Relaxed structures from a DFT study of a vacancy of Se beside a vacancy of Se in the same plane in free-standing monolayer SnSe (puckered)

They can include metastable forms and reference structures, such as a clean host or a free molecule. Learned potentials proposed many of the starting structures, and made any amorphous part.

A slab (Se48Sn50, charge +2), relaxed in r2SCAN+rVV10:
98
Lattice="20.8404 0 0 0 22.4615 0 0 0 19" pbc="T T F"
Sn 4.343 0.048 7.52
Sn 20.816 4.617 7.825
Sn 20.638 0.389 7.985
Se 1.982 2.694 8.04
Se 18.727 2.675 8.03
Sn 16.609 4.559 7.978
Sn 16.64 22.438 7.98
Sn 12.527 0.005 8.083
Sn 8.405 0.121 8.124
Sn 4.134 4.424 8.088
Sn 12.576 4.561 8.093
Sn 0.01 9.013 8.066
Sn 4.148 8.997 8.122
Sn 16.71 9.068 8.108
Sn 0.007 13.494 8.148
Sn 0.021 17.92 8.126
Sn 8.462 4.626 8.157
Sn 8.252 8.982 8.18
Sn 12.528 9.013 8.19
Sn 16.601 13.443 8.165
Sn 4.173 13.466 8.164
Sn 8.308 13.485 8.188
Sn 12.429 13.544 8.207
Sn 4.099 18 8.218
Sn 12.491 18.028 8.187
Sn 8.307 18.064 8.189
Sn 16.689 18.054 8.172
Se 14.603 2.65 8.318
Se 2.064 7.108 8.322
Se 18.739 7.178 8.34
Se 6.243 20.73 8.328
Se 18.845 20.717 8.319
Se 10.477 2.731 8.376
Se 10.218 6.902 8.407
Se 6.218 7.135 8.427
Se 14.6 7.195 8.371
Se 14.43 11.539 8.415
Se 2.082 11.629 8.427
Se 18.715 11.647 8.396
Se 2.088 16.055 8.445
Se 18.77 16.123 8.418
Se 10.404 20.645 8.421
Se 14.581 20.572 8.374
Se 5.779 2.177 8.53
Se 6.254 11.585 8.462
Se 10.403 11.665 8.472
Se 6.169 16.224 8.462
Se 10.349 16.193 8.506
Se 14.627 16.202 8.462
Se 2.283 21.562 9.148
Sn 1.511 1.496 10.418
Se 20.824 4.764 10.531
Se 16.772 0.409 10.631
Sn 19.102 2.101 10.621
Se 12.563 0.423 10.744
Se 4.063 4.81 10.746
Se 16.734 4.813 10.653
Se 20.82 9.364 10.742
Se 8.421 0.494 10.8
Se 8.057 4.581 10.825
Se 12.58 4.935 10.783
Se 4.125 9.312 10.807
Se 16.656 9.394 10.798
Se 16.594 13.812 10.832
Se 20.81 13.845 10.832
Se 4.167 13.851 10.843
Se 0.065 18.418 10.778
Se 16.79 18.492 10.846
Se 12.358 9.195 10.866
Se 8.32 9.349 10.854
Se 8.297 13.891 10.857
Se 12.485 13.956 10.877
Se 4.129 18.427 10.89
Se 12.513 18.425 10.855
Se 8.216 18.56 10.866
Sn 14.722 2.266 10.993
Sn 18.826 6.646 10.988
Sn 2.021 6.666 10.986
Sn 14.731 6.728 11.045
Sn 6.203 20.399 11.007
Sn 18.804 20.37 10.98
Sn 10.549 2.324 11.056
Sn 6.1 6.642 11.09
Sn 10.554 6.799 11.075
Sn 2.065 11.191 11.097
Sn 6.205 11.184 11.133
Sn 10.343 11.206 11.138
Sn 14.584 11.189 11.081
Sn 18.782 11.242 11.073
Sn 2.071 15.686 11.123
Sn 6.221 15.726 11.142
Sn 18.717 15.674 11.091
Sn 14.563 15.791 11.126
Sn 10.448 20.329 11.106
Sn 14.625 20.307 11.068
Sn 6.384 2.354 11.157
Sn 10.387 15.774 11.164
Sn 2.092 20.104 11.48

A slab (Se48Sn50, charge +2), relaxed in r2SCAN+rVV10:
98
Lattice="20.8404 0 0 0 22.4615 0 0 0 19" pbc="T T F"
Sn 20.543 0.434 7.707
Sn 0.007 4.632 7.71
Sn 16.564 0.021 7.864
Se 1.969 2.707 7.89
Se 18.729 2.661 7.895
Sn 16.564 4.57 7.886
Sn 0.009 9 7.935
Sn 12.455 0 8.042
Sn 12.516 4.559 8.012
Sn 4.143 9.006 8.013
Sn 16.709 9.063 7.966
Sn 16.617 13.448 8.012
Sn 0.013 13.508 8.02
Sn 0.038 17.943 8.002
Sn 16.687 18.067 8.04
Sn 4.137 4.38 8.062
Sn 8.441 4.643 8.118
Sn 8.237 9.006 8.075
Sn 12.526 8.985 8.056
Sn 4.164 13.49 8.074
Sn 8.313 13.497 8.099
Sn 12.445 13.538 8.064
Sn 12.49 18.034 8.111
Se 18.792 20.775 8.14
Sn 8.315 0.084 8.22
Se 14.562 2.664 8.225
Se 2.072 7.1 8.21
Se 14.612 7.162 8.244
Se 18.732 7.178 8.219
Se 14.458 11.544 8.249
Se 18.73 11.652 8.241
Sn 4.146 18.053 8.22
Sn 8.319 18.069 8.222
Se 10.226 6.94 8.281
Se 6.211 7.155 8.341
Se 2.079 11.64 8.31
Se 10.408 11.664 8.35
Se 18.775 16.15 8.282
Se 14.546 20.598 8.294
Se 10.433 2.732 8.357
Se 6.247 11.607 8.358
Se 2.105 16.104 8.362
Se 6.181 16.22 8.437
Se 10.379 16.17 8.391
Se 14.629 16.217 8.351
Se 10.365 20.628 8.449
Se 5.742 2.134 8.555
Se 6.218 20.704 8.599
Se 2.257 21.465 8.84
Sn 4.565 0.037 9.898
Sn 1.404 1.379 10.169
Se 20.817 4.778 10.421
Se 16.737 0.446 10.522
Sn 19.042 2.138 10.493
Se 16.745 4.796 10.556
Se 16.659 9.404 10.65
Se 20.812 9.364 10.608
Se 0.045 18.455 10.648
Se 12.543 0.433 10.698
Se 4.05 4.839 10.709
Se 12.579 4.969 10.694
Se 12.39 9.21 10.728
Se 4.114 9.333 10.699
Se 8.321 9.373 10.749
Se 16.621 13.807 10.685
Se 12.534 13.916 10.736
Se 20.798 13.851 10.705
Se 16.811 18.532 10.713
Se 8.118 4.709 10.778
Se 4.139 13.845 10.759
Se 8.316 13.87 10.777
Se 12.554 18.403 10.792
Sn 18.811 20.427 10.806
Se 8.396 0.542 10.891
Sn 14.682 2.293 10.905
Sn 1.996 6.69 10.883
Sn 14.737 6.737 10.929
Sn 18.826 6.66 10.868
Sn 14.594 11.214 10.918
Sn 18.776 11.248 10.923
Se 8.385 18.338 10.916
Se 4.1 18.417 10.914
Sn 10.536 2.338 11.044
Sn 6.065 6.715 11.01
Sn 10.561 6.849 10.962
Sn 2.043 11.202 10.979
Sn 6.199 11.203 11.027
Sn 10.361 11.219 11.016
Sn 2.054 15.697 11.033
Sn 18.72 15.686 10.952
Sn 14.588 15.764 11.008
Sn 14.643 20.315 10.984
Sn 6.221 15.682 11.095
Sn 10.424 15.743 11.053
Sn 10.503 20.272 11.117
Sn 6.441 2.527 11.179
Sn 6.353 20.127 11.256
Sn 2.046 20.185 11.293

A slab (Se48Sn50, charge +2), relaxed in r2SCAN+rVV10:
98
Lattice="20.8404 0 0 0 22.4615 0 0 0 19" pbc="T T F"
Sn 20.553 0.448 7.709
Sn 0.005 4.642 7.697
Sn 16.571 0.026 7.849
Se 1.961 2.705 7.907
Se 18.725 2.668 7.883
Sn 16.554 4.57 7.857
Sn 0.002 9.003 7.899
Sn 16.701 9.071 7.927
Sn 12.448 0.004 8.029
Sn 12.51 4.559 7.983
Sn 4.135 9.012 7.984
Sn 8.231 9.013 8.043
Sn 12.51 8.976 8.015
Sn 16.607 13.449 7.971
Sn 0.007 13.514 7.987
Sn 4.162 13.498 8.044
Sn 12.442 13.548 8.027
Sn 0.043 17.964 7.99
Sn 16.689 18.086 8.017
Sn 4.129 4.384 8.051
Sn 8.431 4.639 8.097
Sn 8.31 13.508 8.071
Sn 12.491 18.046 8.087
Se 18.795 20.78 8.125
Sn 8.307 0.091 8.214
Se 14.554 2.663 8.205
Se 10.219 6.945 8.246
Se 2.067 7.102 8.187
Se 14.604 7.165 8.204
Se 18.725 7.183 8.182
Se 14.453 11.553 8.21
Se 18.722 11.656 8.205
Sn 4.145 18.049 8.195
Sn 8.318 18.072 8.199
Se 10.423 2.733 8.339
Se 6.205 7.161 8.312
Se 2.076 11.648 8.278
Se 6.244 11.614 8.326
Se 10.404 11.675 8.315
Se 2.101 16.108 8.346
Se 14.628 16.232 8.322
Se 18.779 16.172 8.254
Se 14.542 20.606 8.272
Se 6.181 16.219 8.417
Se 10.376 16.179 8.363
Se 10.356 20.633 8.437
Se 5.741 2.144 8.553
Se 6.208 20.715 8.603
Se 2.248 21.493 8.865
Sn 4.572 0.047 9.902
Sn 1.381 1.398 10.198
Se 20.803 4.796 10.405
Se 16.731 0.45 10.509
Sn 19.023 2.154 10.486
Se 16.734 4.808 10.524
Se 16.649 9.409 10.61
Se 20.804 9.372 10.572
Se 16.617 13.813 10.644
Se 0.046 18.466 10.639
Se 12.537 0.439 10.685
Se 4.046 4.855 10.694
Se 12.572 4.976 10.662
Se 12.385 9.216 10.686
Se 4.109 9.341 10.669
Se 8.319 9.381 10.716
Se 4.137 13.844 10.731
Se 12.534 13.923 10.7
Se 20.788 13.852 10.672
Se 16.811 18.541 10.692
Se 8.119 4.727 10.755
Sn 18.811 6.676 10.835
Se 8.316 13.874 10.751
Se 12.553 18.407 10.771
Sn 18.811 20.438 10.79
Se 8.392 0.553 10.885
Sn 14.673 2.298 10.886
Sn 1.986 6.704 10.862
Sn 14.729 6.751 10.892
Sn 10.555 6.854 10.928
Sn 2.035 11.21 10.947
Sn 14.584 11.217 10.879
Sn 18.767 11.256 10.887
Sn 18.712 15.691 10.921
Se 8.383 18.333 10.893
Se 4.1 18.413 10.891
Sn 10.533 2.35 11.029
Sn 6.062 6.733 10.984
Sn 6.196 11.211 10.995
Sn 10.359 11.227 10.981
Sn 2.049 15.691 11.013
Sn 10.427 15.748 11.026
Sn 14.589 15.769 10.977
Sn 14.644 20.324 10.961
Sn 6.22 15.681 11.075
Sn 10.501 20.268 11.103
Sn 6.444 2.543 11.175
Sn 6.352 20.115 11.256
Sn 2.052 20.18 11.303

A slab (Se48Sn50, charge +2, net moment 2 μB), relaxed in r2SCAN+rVV10:
98
Lattice="20.8404 0 0 0 22.4615 0 0 0 19" pbc="T T F"
Sn 4.537 0.369 7.561
Se 18.687 2.804 7.807
Sn 4.066 4.559 7.83
Sn 20.796 4.64 7.83
Se 2.006 2.661 7.906
Sn 16.619 4.633 7.87
Sn 16.651 22.435 7.87
Sn 12.559 0.034 7.999
Sn 8.495 0.104 7.991
Sn 20.623 0.101 7.955
Se 6.184 2.596 8.026
Sn 8.494 4.649 8.001
Sn 12.601 4.582 7.97
Sn -0.001 9.055 8.026
Sn 4.153 9.035 8.077
Sn 8.268 9.011 8.118
Sn 12.493 9.037 8.149
Sn 16.693 9.089 8.067
Sn 0.011 13.504 8.145
Sn 0.024 17.908 8.141
Sn 16.657 17.982 8.12
Se 14.621 2.664 8.176
Sn 4.181 13.493 8.161
Sn 8.303 13.51 8.191
Sn 12.423 13.545 8.207
Sn 16.609 13.473 8.16
Sn 4.09 18.032 8.199
Sn 12.483 18.026 8.168
Sn 8.289 18.105 8.183
Se 18.777 20.546 8.17
Se 10.5 2.748 8.25
Se 10.32 7.031 8.32
Se 6.22 7.133 8.31
Se 2.065 7.157 8.25
Se 14.585 7.239 8.328
Se 18.752 7.19 8.262
Se 14.615 20.607 8.312
Se 6.248 20.857 8.304
Se 2.097 11.646 8.411
Se 6.263 11.61 8.448
Se 14.459 11.601 8.41
Se 18.729 11.663 8.396
Se 18.773 16.113 8.409
Se 10.458 20.631 8.352
Se 10.379 11.668 8.474
Se 2.11 16.065 8.454
Se 10.335 16.241 8.501
Se 14.582 16.154 8.476
Se 6.169 16.259 8.474
Se 1.992 21.31 8.988
Sn 2.865 1.288 10.031
Sn 19.297 1.824 10.217
Se 16.867 0.509 10.511
Se 20.788 4.741 10.525
Se 4.056 4.752 10.519
Se 8.439 0.553 10.649
Se 16.734 4.828 10.56
Se 12.601 0.465 10.651
Sn 6.409 2.445 10.719
Se 8.144 4.669 10.688
Se 12.596 4.928 10.665
Se 20.835 9.351 10.711
Se 12.385 9.247 10.841
Se 4.141 9.311 10.765
Se 8.306 9.307 10.801
Se 16.66 9.393 10.757
Se 16.609 13.826 10.832
Se 4.186 13.854 10.842
Se 20.827 13.855 10.832
Se 0.005 18.33 10.81
Se 12.53 18.485 10.831
Se 16.753 18.478 10.789
Se 8.213 18.627 10.849
Sn 10.58 2.363 10.937
Sn 14.767 2.351 10.851
Sn 2.006 6.611 10.896
Sn 18.824 6.649 10.921
Se 8.29 13.93 10.859
Se 12.448 13.946 10.883
Se 4.108 18.515 10.862
Sn 18.787 20.31 10.865
Sn 6.085 6.622 10.955
Sn 14.742 6.731 10.99
Sn 10.565 6.8 10.978
Sn 14.619 20.335 11.01
Sn 10.458 20.394 11.044
Sn 6.202 20.473 10.986
Sn 2.075 11.182 11.075
Sn 6.212 11.166 11.113
Sn 10.333 11.18 11.134
Sn 14.582 11.194 11.07
Sn 18.785 11.225 11.065
Sn 2.09 15.682 11.13
Sn 18.724 15.678 11.093
Sn 6.209 15.761 11.148
Sn 14.552 15.755 11.14
Sn 10.368 15.791 11.161
Sn 1.971 20.103 11.439

A slab (Se48Sn50, charge +2), relaxed in r2SCAN+rVV10:
98
Lattice="20.8404 0 0 0 22.4615 0 0 0 19" pbc="T T F"
Sn 4.443 0.432 7.722
Sn 4.154 4.626 7.696
Sn 8.427 0.016 7.852
Se 2.195 2.696 7.909
Se 6.272 2.659 7.878
Sn 8.442 4.563 7.86
Sn 4.157 8.991 7.898
Sn 8.298 9.058 7.926
Sn 12.547 0.003 8.031
Sn 0.034 4.385 8.049
Sn 12.488 4.547 7.983
Sn 0.023 9 7.977
Sn 12.493 8.956 8.01
Sn 16.766 9.004 8.035
Sn 8.39 13.443 7.967
Sn 4.153 13.504 7.982
Sn 12.551 13.538 8.023
Sn 20.836 13.488 8.039
Sn 4.111 17.962 7.989
Sn 8.309 18.081 8.018
Sn 16.569 4.627 8.097
Sn 16.685 13.496 8.061
Sn 12.508 18.041 8.084
Se 6.204 20.768 8.137
Sn 16.685 0.089 8.21
Se 10.441 2.653 8.206
Se 14.776 6.936 8.244
Se 2.091 7.094 8.188
Se 6.274 7.172 8.183
Se 10.395 7.151 8.203
Se 10.54 11.548 8.207
Se 6.277 11.647 8.201
Sn 0.012 18.039 8.194
Sn 16.68 18.064 8.197
Se 14.574 2.721 8.342
Se 18.792 7.151 8.307
Se 2.082 11.64 8.271
Se 18.751 11.605 8.318
Se 14.59 11.665 8.305
Se 2.056 16.1 8.341
Se 6.214 16.171 8.253
Se 10.37 16.227 8.318
Se 10.455 20.599 8.276
Se 14.62 16.174 8.357
Se 18.816 16.21 8.412
Se 14.64 20.629 8.433
Se 19.241 2.157 8.545
Se 18.789 20.712 8.596
Se 1.897 21.49 8.869
Sn 20.409 0.054 9.892
Sn 2.776 1.394 10.202
Se 4.191 4.79 10.405
Se 8.263 0.442 10.51
Sn 5.971 2.152 10.483
Se 8.264 4.801 10.528
Se 4.194 9.366 10.569
Se 8.35 9.4 10.608
Se 8.376 13.812 10.639
Se 4.106 18.459 10.64
Se 12.46 0.43 10.687
Se 0.108 4.851 10.693
Se 12.426 4.964 10.662
Se 12.61 9.207 10.681
Se 0.046 9.335 10.661
Se 16.676 9.371 10.708
Se 0.018 13.834 10.726
Se 4.208 13.842 10.667
Se 12.463 13.915 10.696
Se 16.678 13.863 10.741
Se 8.191 18.527 10.695
Se 16.871 4.729 10.756
Sn 6.186 6.669 10.837
Se 12.447 18.403 10.769
Sn 6.19 20.422 10.802
Se 16.609 0.548 10.882
Sn 10.32 2.291 10.887
Sn 2.169 6.7 10.864
Sn 10.271 6.743 10.891
Sn 14.448 6.84 10.925
Sn 2.121 11.204 10.94
Sn 6.233 11.248 10.883
Sn 10.418 11.205 10.876
Sn 6.281 15.686 10.92
Se 16.616 18.326 10.891
Se 0.054 18.4 10.891
Sn 14.464 2.342 11.031
Sn 18.935 6.734 10.98
Sn 14.635 11.217 10.971
Sn 18.799 11.203 10.988
Sn 2.108 15.68 11.008
Sn 14.571 15.738 11.019
Sn 10.408 15.763 10.973
Sn 10.356 20.314 10.964
Sn 18.774 15.67 11.069
Sn 14.499 20.267 11.099
Sn 18.55 2.547 11.171
Sn 18.647 20.107 11.249
Sn 2.099 20.173 11.304

A slab (Se48Sn50), relaxed in r2SCAN+rVV10:
98
Lattice="20.8404 0 0 0 22.4615 0 0 0 19" pbc="T T F"
Sn 0.216 22.197 7.709
Sn 20.67 4.665 7.876
Se 1.818 2.837 7.979
Sn 16.75 4.464 8.235
Sn 8.474 4.589 8.21
Sn 0.006 9.047 8.183
Sn 4.145 9.011 8.224
Sn 16.665 9.163 8.22
Sn 20.809 17.867 8.227
Sn 12.523 0.002 8.263
Sn 16.759 0.072 8.276
Sn 4.121 4.214 8.258
Sn 12.63 4.546 8.271
Sn 8.24 8.951 8.29
Sn 12.606 9.132 8.298
Sn 0.031 13.534 8.252
Sn 4.204 13.511 8.267
Sn 16.604 13.473 8.295
Sn 8.31 13.584 8.334
Sn 12.355 13.666 8.347
Sn 4.175 18.02 8.255
Sn 12.478 18.004 8.327
Sn 16.658 18.081 8.297
Sn 8.241 22.409 8.29
Se 2.056 7.135 8.435
Sn 8.228 18.169 8.358
Se 18.884 20.638 8.435
Se 14.656 2.622 8.522
Se 10.512 2.728 8.481
Se 10.151 6.83 8.474
Se 6.187 7.134 8.506
Se 14.604 7.254 8.49
Se 18.687 7.298 8.488
Se 14.378 11.514 8.491
Se 6.257 11.62 8.529
Se 2.094 11.663 8.511
Se 18.727 11.687 8.474
Se 18.662 16.031 8.453
Se 2.076 16.071 8.5
Se 6.307 20.445 8.483
Se 2.354 20.591 8.516
Se 14.617 20.615 8.482
Se 18.82 2.651 8.572
Se 10.391 11.721 8.571
Se 10.44 16.08 8.566
Se 6.254 16.151 8.602
Se 14.64 16.202 8.587
Se 10.403 20.635 8.565
Se 5.328 1.763 8.794
Sn 1.043 1.287 10.027
Sn 3.705 0.036 10.168
Se 20.757 5.018 10.598
Se 7.922 4.452 10.836
Se 0 9.418 10.846
Se 16.745 0.314 10.929
Se 12.541 0.424 10.921
Se 8.368 0.452 10.949
Se 3.983 4.791 10.89
Se 16.705 4.935 10.873
Se 12.591 4.973 10.936
Se 4.136 9.348 10.904
Se 8.297 9.38 10.949
Se 16.652 9.488 10.908
Se 4.174 13.862 10.936
Se 20.805 13.87 10.932
Se 20.769 18.209 10.887
Se 12.277 9.17 10.961
Se 16.547 13.739 10.965
Se 8.327 13.886 11.012
Se 12.525 13.94 11.024
Se 4.107 18.335 10.969
Se 8.336 18.367 11.039
Se 12.542 18.38 10.978
Se 16.808 18.534 10.968
Sn 10.497 2.302 11.144
Sn 6.074 6.563 11.15
Sn 2.083 6.78 11.097
Sn 18.728 6.845 11.135
Sn 10.572 6.853 11.134
Sn 14.595 11.34 11.145
Sn 18.789 11.3 11.149
Sn 18.709 15.677 11.122
Sn 1.971 20.01 11.129
Sn 6.12 20.349 11.127
Sn 18.848 20.377 11.078
Sn 14.744 2.192 11.184
Sn 19.5 2.584 11.202
Sn 14.7 6.824 11.161
Sn 2.096 11.245 11.171
Sn 6.224 11.243 11.187
Sn 10.322 11.242 11.215
Sn 2.099 15.718 11.171
Sn 14.534 15.797 11.243
Sn 10.392 15.871 11.226
Sn 10.443 20.196 11.239
Sn 14.719 20.425 11.168
Sn 6.311 2.253 11.291
Sn 6.269 15.744 11.251

A slab (Se48Sn50), relaxed in r2SCAN+rVV10:
98
Lattice="20.8404 0 0 0 22.4615 0 0 0 19" pbc="T T F"
Sn 4.395 0.317 7.738
Sn 4.09 4.558 7.74
Sn 16.607 22.434 7.75
Sn 8.387 0.015 7.792
Se 6.248 2.717 7.843
Sn 8.393 4.599 7.848
Sn 12.512 0.037 7.876
Sn 0.011 4.504 7.866
Sn 12.532 4.521 7.895
Sn 16.685 4.548 7.895
Se 18.726 20.543 7.907
Se 2.099 2.619 7.951
Se 18.756 2.682 8.02
Sn 4.166 9.037 7.958
Sn 8.338 9.024 7.984
Sn 12.511 9.009 7.993
Sn 16.676 9.01 7.994
Sn 20.832 9.018 7.973
Sn 4.172 13.494 8.021
Sn 8.341 13.505 8.001
Sn 16.669 13.522 8.01
Sn 20.831 13.503 8.018
Sn 12.501 13.572 8.05
Sn 0.089 18.013 8.001
Sn 4.096 18.019 8.046
Sn 12.487 18.005 7.979
Sn 8.295 18.07 8.012
Sn 16.68 18.05 8.003
Sn 20.546 0.192 8.071
Se 14.613 2.641 8.08
Se 10.416 2.668 8.069
Se 10.423 20.617 8.148
Se 14.564 20.593 8.146
Se 6.217 20.687 8.083
Se 10.428 7.129 8.205
Se 14.581 7.142 8.221
Se 18.755 7.143 8.204
Se 2.089 7.166 8.168
Se 6.25 7.16 8.171
Se 18.847 16.228 8.235
Se 2.08 11.644 8.257
Se 6.275 11.629 8.266
Se 18.734 11.636 8.27
Se 10.422 11.672 8.265
Se 14.58 11.693 8.264
Se 2.098 16.057 8.272
Se 6.176 16.22 8.257
Se 10.354 16.193 8.283
Se 14.585 16.152 8.257
Se 2.137 21.285 8.824
Sn 2.679 1.223 10.199
Se 8.244 0.444 10.432
Se 16.752 0.366 10.406
Sn 5.88 2.05 10.401
Se 4.149 4.769 10.428
Se 12.505 0.45 10.522
Sn 19.234 1.674 10.514
Se 0.027 4.785 10.527
Se 8.292 4.803 10.521
Se 12.513 4.815 10.573
Se 16.691 4.815 10.563
Se -0.002 9.356 10.647
Se 4.174 9.368 10.632
Se 12.481 18.451 10.637
Sn 18.834 20.533 10.568
Sn 10.374 2.297 10.739
Sn 14.674 2.281 10.742
Se 8.356 9.344 10.654
Se 12.5 9.384 10.657
Se 16.648 9.364 10.662
Se 4.182 13.869 10.692
Se 8.315 13.924 10.66
Se 20.822 13.879 10.685
Se 12.494 13.955 10.713
Se 16.698 13.958 10.666
Se 4.15 18.398 10.707
Se 0.065 18.455 10.651
Se 8.239 18.539 10.679
Se 16.73 18.467 10.655
Sn 6.217 20.409 10.748
Sn 2.068 6.629 10.813
Sn 6.179 6.641 10.812
Sn 14.619 20.285 10.839
Sn 10.417 20.362 10.833
Sn 18.821 6.628 10.861
Sn 10.385 6.662 10.858
Sn 14.64 6.674 10.878
Sn 2.085 11.211 10.918
Sn 6.261 11.204 10.925
Sn 10.414 11.233 10.924
Sn 14.585 11.236 10.924
Sn 18.754 11.212 10.928
Sn 2.08 15.716 10.941
Sn 6.235 15.757 10.931
Sn 10.409 15.786 10.942
Sn 14.618 15.845 10.921
Sn 18.772 15.798 10.913
Sn 2.106 20.12 11.262

A slab (Se48Sn50), relaxed in r2SCAN+rVV10:
98
Lattice="20.8404 0 0 0 22.4615 0 0 0 19" pbc="T T F"
Sn 0.087 4.544 7.592
Sn 20.589 0.407 7.716
Se 18.746 2.668 7.744
Sn 16.536 4.566 7.728
Sn 4.155 4.497 7.783
Sn 8.294 4.484 7.795
Sn 12.418 4.469 7.798
Sn 4.173 9.021 7.82
Sn 8.326 9.009 7.834
Sn 12.493 9.004 7.81
Sn 16.674 9.021 7.757
Sn 20.818 9.025 7.761
Sn 16.681 13.544 7.826
Sn 16.612 22.457 7.797
Sn 12.409 0.022 7.942
Se 2.066 2.631 7.872
Sn 0.01 13.542 7.874
Sn 4.166 13.534 7.946
Sn 8.338 13.514 7.918
Sn 12.521 13.536 7.854
Sn 16.704 18.093 7.921
Se 6.232 2.648 8.01
Se 14.543 2.631 8.025
Se 14.602 7.121 8.007
Se 18.746 7.141 7.978
Se 2.069 7.16 7.991
Se 14.6 11.659 8.033
Sn 0.071 18.044 8.022
Sn 12.496 18.069 7.972
Se 10.376 2.592 8.146
Se 6.247 7.141 8.066
Se 10.423 7.148 8.059
Se 6.262 11.645 8.147
Se 2.089 11.657 8.107
Se 10.428 11.669 8.09
Se 18.758 11.677 8.052
Se 18.815 16.21 8.091
Sn 8.322 18.066 8.127
Se 18.825 20.737 8.12
Sn 8.183 22.441 8.108
Se 10.401 16.185 8.191
Se 14.621 16.24 8.16
Sn 4.14 18.065 8.194
Se 14.556 20.615 8.158
Se 2.12 16.116 8.289
Se 6.176 16.217 8.311
Se 10.337 20.617 8.304
Se 6.101 20.674 8.729
Se 2.236 21.465 8.904
Sn 1.39 1.385 10.162
Se -0.002 4.805 10.277
Sn 4.467 22.285 10.252
Se 16.727 0.474 10.43
Sn 19.01 2.161 10.352
Se 16.714 4.814 10.385
Se 4.106 4.874 10.438
Se 12.52 4.91 10.449
Se 16.67 9.372 10.418
Se 20.808 9.372 10.43
Se 8.311 4.874 10.463
Se 4.147 9.352 10.495
Se 8.361 9.367 10.503
Se 12.539 9.372 10.471
Se 12.559 13.871 10.514
Se 16.708 13.911 10.482
Se 20.798 13.853 10.548
Se 12.504 0.437 10.586
Sn 2.035 6.712 10.647
Sn 18.802 6.682 10.628
Se 4.163 13.813 10.63
Se 8.356 13.863 10.59
Se 16.765 18.48 10.599
Se 8.28 0.536 10.722
Sn 6.116 2.343 10.665
Sn 14.626 2.308 10.712
Sn 6.183 6.712 10.733
Sn 14.633 6.73 10.68
Sn 10.4 6.752 10.721
Sn 18.74 11.243 10.716
Sn 14.617 11.267 10.7
Se 0.009 18.351 10.651
Se 12.553 18.427 10.651
Sn 10.395 2.339 10.837
Sn 2.054 11.213 10.761
Sn 6.242 11.2 10.8
Sn 10.443 11.222 10.755
Sn 14.631 15.728 10.806
Sn 18.814 15.848 10.774
Se 8.457 18.233 10.798
Sn 14.634 20.334 10.831
Sn 18.868 20.276 10.778
Sn 6.257 15.646 10.95
Sn 2.037 15.664 10.935
Sn 10.448 15.753 10.85
Se 4.109 18.263 10.911
Sn 10.462 20.238 10.963
Sn 6.261 19.953 11.341
Sn 2.412 20.332 11.408

A slab (Se48Sn50, net moment 2 μB), relaxed in r2SCAN+rVV10:
98
Lattice="20.8404 0 0 0 22.4615 0 0 0 19" pbc="T T F"
Sn 0.122 22.307 7.644
Se 1.968 2.94 7.813
Se 2.078 20.392 7.832
Sn 4.164 0.055 7.869
Sn 20.763 4.778 7.926
Sn 0.002 17.886 8.046
Sn 4.177 17.885 8.026
Se 6.224 20.683 8.046
Sn 12.55 0.017 8.2
Sn 8.391 0.084 8.159
Sn 16.725 0.131 8.152
Se 18.857 2.714 8.232
Sn 4.184 4.515 8.163
Sn 16.68 4.536 8.222
Sn 20.81 13.446 8.247
Sn 16.708 17.978 8.218
Sn 4.198 9.018 8.33
Sn 16.569 9.092 8.348
Sn 20.809 9.103 8.285
Sn 4.208 13.452 8.271
Sn 8.302 18.085 8.263
Sn 12.515 18.098 8.311
Se 18.885 20.721 8.335
Sn 12.483 4.533 8.35
Sn 12.418 8.914 8.427
Sn 8.328 8.964 8.426
Sn 8.36 13.513 8.392
Sn 16.583 13.538 8.358
Sn 12.441 13.568 8.426
Se 2.094 16.046 8.364
Se 10.448 20.602 8.406
Se 14.667 20.665 8.427
Se 10.371 2.666 8.541
Se 14.614 2.662 8.46
Sn 8.141 4.329 8.505
Se 2.083 7.187 8.487
Se 18.666 7.275 8.508
Se 2.102 11.61 8.536
Se 18.701 11.62 8.544
Se 6.272 16.11 8.5
Se 18.745 16.05 8.476
Se 14.644 16.164 8.537
Se 10.336 6.998 8.637
Se 6.265 7.132 8.642
Se 14.555 7.104 8.604
Se 6.305 11.614 8.616
Se 14.471 11.678 8.65
Se 10.373 16.26 8.59
Se 5.913 2.374 8.695
Se 10.428 11.653 8.705
Sn 1.509 1.365 9.911
Sn 2.046 20.352 10.505
Se 20.807 4.889 10.651
Se 0.088 18.422 10.692
Se 4.064 18.513 10.656
Sn 6.029 20.541 10.708
Se 8.356 0.259 10.83
Se 16.893 0.482 10.787
Sn 4.553 1.256 10.796
Sn 19.339 2.292 10.803
Se 12.56 0.383 10.862
Se 4.043 4.757 10.852
Se 16.758 4.793 10.901
Se 0.011 13.882 10.904
Se 4.163 13.897 10.922
Se 12.604 18.442 10.942
Se 16.834 18.514 10.87
Se 8.082 18.666 10.898
Se 12.508 4.798 11.025
Se 4.154 9.373 10.999
Se 16.609 9.422 11.022
Se 20.812 9.408 10.95
Se 16.646 13.91 11.011
Se 8.326 13.974 11.047
Sn 18.867 20.336 11.002
Sn 14.737 2.222 11.118
Se 8.229 4.734 11.122
Sn 2.093 6.695 11.126
Sn 18.774 6.734 11.14
Se 12.463 9.301 11.086
Se 8.331 9.351 11.096
Se 12.456 14.082 11.08
Sn 18.74 15.733 11.149
Sn 2.075 15.771 11.059
Sn 14.638 20.338 11.109
Sn 10.227 20.512 11.11
Sn 10.376 2.141 11.187
Sn 2.064 11.249 11.21
Sn 18.717 11.291 11.214
Sn 6.218 15.794 11.171
Sn 14.535 15.94 11.223
Sn 6.123 6.577 11.283
Sn 10.338 6.596 11.305
Sn 14.623 6.636 11.254
Sn 6.241 11.226 11.28
Sn 14.521 11.237 11.302
Sn 10.376 15.918 11.252
Sn 10.404 11.19 11.356
